Relaxed structures from a DFT study of InP (F-43m); in biaxial tension in (100)

They can include metastable forms, forms that only their symmetry keeps from distorting, and reference structures, such as a clean host or a free molecule. Many lattices were held, and may come from another functional.

The crystal (InP), relaxed in r2SCAN with its biaxial tensile strain held at 0.8% and its other strains free:
{"group": "I-4m2", "cell": {"a": 4.21, "c": 5.854}, "sites": [["In", "2a", 0, 0, 0], ["P", "2d", 0, 0.5, 0.75]]}

The crystal (InP), relaxed in r2SCAN with its biaxial tensile strain held at 2% and its other strains free:
{"group": "I-4m2", "cell": {"a": 4.26, "c": 5.774}, "sites": [["In", "2a", 0, 0, 0], ["P", "2d", 0, 0.5, 0.75]]}

The crystal (InP), relaxed in r2SCAN with its biaxial tensile strain held at 4% and its other strains free:
{"group": "I-4m2", "cell": {"a": 4.343, "c": 5.637}, "sites": [["In", "2a", 0, 0, 0], ["P", "2d", 0, 0.5, 0.75]]}

The crystal (InP), relaxed in r2SCAN with its biaxial tensile strain held at 6% and its other strains free:
{"group": "I-4m2", "cell": {"a": 4.427, "c": 5.496}, "sites": [["In", "2a", 0, 0, 0], ["P", "2d", 0, 0.5, 0.75]]}

The crystal (InP), relaxed in r2SCAN with its biaxial tensile strain held at 8% and its other strains free:
{"group": "I-4m2", "cell": {"a": 4.511, "c": 5.347}, "sites": [["In", "2a", 0, 0, 0], ["P", "2d", 0, 0.5, 0.75]]}

The crystal (InP), relaxed in r2SCAN with its biaxial tensile strain held at 10% and its other strains free:
{"group": "I-4m2", "cell": {"a": 4.594, "c": 5.192}, "sites": [["In", "2a", 0, 0, 0], ["P", "2d", 0, 0.5, 0.75]]}

The crystal (InP), relaxed in r2SCAN with its biaxial tensile strain held at 12% and its other strains free:
{"group": "I-4m2", "cell": {"a": 4.678, "c": 5.032}, "sites": [["In", "2a", 0, 0, 0], ["P", "2d", 0, 0.5, 0.75]]}

The crystal (InP), relaxed in r2SCAN with its biaxial tensile strain held at 14% and its other strains free:
{"group": "I-4m2", "cell": {"a": 4.761, "c": 4.872}, "sites": [["In", "2a", 0, 0, 0], ["P", "2d", 0, 0.5, 0.75]]}

The crystal (InP), relaxed in r2SCAN with its biaxial tensile strain held at 16% and its other strains free:
{"group": "I-4m2", "cell": {"a": 4.845, "c": 4.718}, "sites": [["In", "2a", 0, 0, 0], ["P", "2d", 0, 0.5, 0.75]]}

The crystal (InP), relaxed in r2SCAN with its biaxial tensile strain held at 18% and its other strains free:
{"group": "I-4m2", "cell": {"a": 4.928, "c": 4.546}, "sites": [["In", "2a", 0, 0, 0], ["P", "2d", 0, 0.5, 0.75]]}

The crystal (InP), relaxed in r2SCAN with its biaxial tensile strain held at 20% and its other strains free:
{"group": "I-4m2", "cell": {"a": 5.012, "c": 4.337}, "sites": [["In", "2a", 0, 0, 0], ["P", "2d", 0, 0.5, 0.75]]}

The crystal (InP), relaxed in r2SCAN with its biaxial tensile strain held at 24% and its other strains free:
{"group": "I-4m2", "cell": {"a": 5.179, "c": 3.152}, "sites": [["In", "2a", 0, 0, 0], ["P", "2c", 0, 0.5, 0.25]]}

The crystal (InP), relaxed in r2SCAN with its biaxial tensile strain held at 23% and its other strains free:
{"group": "I-4m2", "cell": {"a": 5.137, "c": 3.947}, "sites": [["In", "2a", 0, 0, 0], ["P", "2c", 0, 0.5, 0.25]]}

The crystal (InP), relaxed in r2SCAN with its biaxial tensile strain held at 22% and its other strains free:
{"group": "I-4m2", "cell": {"a": 5.095, "c": 4.1}, "sites": [["In", "2a", 0, 0, 0], ["P", "2c", 0, 0.5, 0.25]]}

The crystal (InP), relaxed in PBEsol with its biaxial tensile strain held at 0.8% and its other strains free:
{"group": "I-4m2", "cell": {"a": 4.19, "c": 5.826}, "sites": [["In", "2a", 0, 0, 0], ["P", "2d", 0, 0.5, 0.75]]}

The crystal (InP), relaxed in PBEsol with its biaxial tensile strain held at 2% and its other strains free:
{"group": "I-4m2", "cell": {"a": 4.24, "c": 5.746}, "sites": [["In", "2a", 0, 0, 0], ["P", "2d", 0, 0.5, 0.75]]}

The crystal (InP), relaxed in PBEsol with its biaxial tensile strain held at 4% and its other strains free:
{"group": "I-4m2", "cell": {"a": 4.323, "c": 5.607}, "sites": [["In", "2a", 0, 0, 0], ["P", "2d", 0, 0.5, 0.75]]}

The crystal (InP), relaxed in PBEsol with its biaxial tensile strain held at 6% and its other strains free:
{"group": "I-4m2", "cell": {"a": 4.406, "c": 5.461}, "sites": [["In", "2a", 0, 0, 0], ["P", "2d", 0, 0.5, 0.75]]}

The crystal (InP), relaxed in PBEsol with its biaxial tensile strain held at 8% and its other strains free:
{"group": "I-4m2", "cell": {"a": 4.489, "c": 5.308}, "sites": [["In", "2a", 0, 0, 0], ["P", "2d", 0, 0.5, 0.75]]}

The crystal (InP), relaxed in PBEsol with its biaxial tensile strain held at 10% and its other strains free:
{"group": "I-4m2", "cell": {"a": 4.573, "c": 5.146}, "sites": [["In", "2a", 0, 0, 0], ["P", "2d", 0, 0.5, 0.75]]}

The crystal (InP), relaxed in PBEsol with its biaxial tensile strain held at 12% and its other strains free:
{"group": "I-4m2", "cell": {"a": 4.656, "c": 4.975}, "sites": [["In", "2a", 0, 0, 0], ["P", "2d", 0, 0.5, 0.75]]}

The crystal (InP), relaxed in PBEsol with its biaxial tensile strain held at 14% and its other strains free:
{"group": "I-4m2", "cell": {"a": 4.739, "c": 4.791}, "sites": [["In", "2a", 0, 0, 0], ["P", "2d", 0, 0.5, 0.75]]}

The crystal (InP), relaxed in PBEsol with its biaxial tensile strain held at 16% and its other strains free:
{"group": "I-4m2", "cell": {"a": 4.822, "c": 4.564}, "sites": [["In", "2a", 0, 0, 0], ["P", "2d", 0, 0.5, 0.75]]}

The crystal (InP), relaxed in PBEsol with its biaxial tensile strain held at 20% and its other strains free:
{"group": "I-4m2", "cell": {"a": 4.988, "c": 3.864}, "sites": [["In", "2a", 0, 0, 0], ["P", "2c", 0, 0.5, 0.25]]}

The crystal (InP), relaxed in PBEsol with its biaxial tensile strain held at 19% and its other strains free:
{"group": "I-4m2", "cell": {"a": 4.947, "c": 4.109}, "sites": [["In", "2a", 0, 0, 0], ["P", "2d", 0, 0.5, 0.75]]}

The crystal (InP), relaxed in PBEsol with its biaxial tensile strain held at 18% and its other strains free:
{"group": "I-4m2", "cell": {"a": 4.905, "c": 4.281}, "sites": [["In", "2a", 0, 0, 0], ["P", "2d", 0, 0.5, 0.75]]}

The crystal (InP), relaxed in RPBE with the lattice free:
{"group": "F-43m", "cell": {"a": 6.017}, "sites": [["In", "4a", 0, 0, 0], ["P", "4c", 0.25, 0.25, 0.25]]}

The crystal (InP), relaxed in RPBE with its biaxial tensile strain held at 0.8% and its other strains free:
{"group": "I-4m2", "cell": {"a": 4.288, "c": 5.969}, "sites": [["In", "2a", 0, 0, 0], ["P", "2d", 0, 0.5, 0.75]]}

The crystal (InP), relaxed in RPBE with its biaxial tensile strain held at 2% and its other strains free:
{"group": "I-4m2", "cell": {"a": 4.339, "c": 5.897}, "sites": [["In", "2a", 0, 0, 0], ["P", "2d", 0, 0.5, 0.75]]}

The crystal (InP), relaxed in RPBE with its biaxial tensile strain held at 4% and its other strains free:
{"group": "I-4m2", "cell": {"a": 4.425, "c": 5.773}, "sites": [["In", "2a", 0, 0, 0], ["P", "2d", 0, 0.5, 0.75]]}

The crystal (InP), relaxed in RPBE with its biaxial tensile strain held at 6% and its other strains free:
{"group": "I-4m2", "cell": {"a": 4.51, "c": 5.645}, "sites": [["In", "2a", 0, 0, 0], ["P", "2d", 0, 0.5, 0.75]]}

The crystal (InP), relaxed in RPBE with its biaxial tensile strain held at 8% and its other strains free:
{"group": "I-4m2", "cell": {"a": 4.595, "c": 5.513}, "sites": [["In", "2a", 0, 0, 0], ["P", "2d", 0, 0.5, 0.75]]}

The crystal (InP), relaxed in RPBE with its biaxial tensile strain held at 10% and its other strains free:
{"group": "I-4m2", "cell": {"a": 4.68, "c": 5.376}, "sites": [["In", "2a", 0, 0, 0], ["P", "2d", 0, 0.5, 0.75]]}

The crystal (InP), relaxed in RPBE with its biaxial tensile strain held at 12% and its other strains free:
{"group": "I-4m2", "cell": {"a": 4.765, "c": 5.236}, "sites": [["In", "2a", 0, 0, 0], ["P", "2d", 0, 0.5, 0.75]]}

The crystal (InP), relaxed in RPBE with its biaxial tensile strain held at 14% and its other strains free:
{"group": "I-4m2", "cell": {"a": 4.85, "c": 5.092}, "sites": [["In", "2a", 0, 0, 0], ["P", "2d", 0, 0.5, 0.75]]}

The crystal (InP), relaxed in RPBE with its biaxial tensile strain held at 16% and its other strains free:
{"group": "I-4m2", "cell": {"a": 4.935, "c": 4.951}, "sites": [["In", "2a", 0, 0, 0], ["P", "2d", 0, 0.5, 0.75]]}

The crystal (InP), relaxed in RPBE with its biaxial tensile strain held at 18% and its other strains free:
{"group": "I-4m2", "cell": {"a": 5.02, "c": 4.816}, "sites": [["In", "2a", 0, 0, 0], ["P", "2d", 0, 0.5, 0.75]]}

The crystal (InP), relaxed in RPBE with its biaxial tensile strain held at 20% and its other strains free:
{"group": "I-4m2", "cell": {"a": 5.105, "c": 4.636}, "sites": [["In", "2a", 0, 0, 0], ["P", "2d", 0, 0.5, 0.75]]}

The crystal (InP), relaxed in RPBE with its biaxial tensile strain held at 24% and its other strains free:
{"group": "I-4m2", "cell": {"a": 5.275, "c": 3.2}, "sites": [["In", "2a", 0, 0, 0], ["P", "2c", 0, 0.5, 0.25]]}

The crystal (InP), relaxed in RPBE with its biaxial tensile strain held at 23% and its other strains free:
{"group": "I-4m2", "cell": {"a": 5.233, "c": 4.261}, "sites": [["In", "2a", 0, 0, 0], ["P", "2c", 0, 0.5, 0.25]]}

The crystal (InP), relaxed in RPBE with its biaxial tensile strain held at 22% and its other strains free:
{"group": "I-4m2", "cell": {"a": 5.19, "c": 4.421}, "sites": [["In", "2a", 0, 0, 0], ["P", "2d", 0, 0.5, 0.75]]}
